Relaxed surfaces of CaZr3N4 (Pm-3m)

Miller indices refer to the conventional cell with roughly a = 4.7 Å. A slab's termination, or an adsorbate's site, needn't be the most stable one. Unless it was free, the lattice is the bulk crystal's, which may come from another functional.

A (100) slab (3 Ca, 12 N and 9 Zr atoms), relaxed in r2SCAN with the first 8 atoms held:
24
Lattice="4.6287 0 0 0 4.6287 0 0 0 26.5916" pbc="T T F"
N 0 0 12.139
Zr 2.314 0 12.139
Zr 0 2.314 12.139
N 2.314 2.314 12.139
Ca 0 0 14.453
N 2.314 0 14.453
N 0 2.314 14.453
Zr 2.314 2.314 14.453
N 0 0 7.428
N 2.314 2.314 7.5
Zr 2.314 0 7.637
Zr 0 2.314 7.637
Ca 0 0 9.832
N 2.314 0 9.778
N 0 2.314 9.778
Zr 2.314 2.314 9.82
N 0 0 16.802
Zr 2.314 0 16.792
Zr 0 2.314 16.792
N 2.314 2.314 16.774
Zr 2.314 2.314 18.904
N 2.314 0 19
N 0 2.314 19
Ca 0 0 19.334
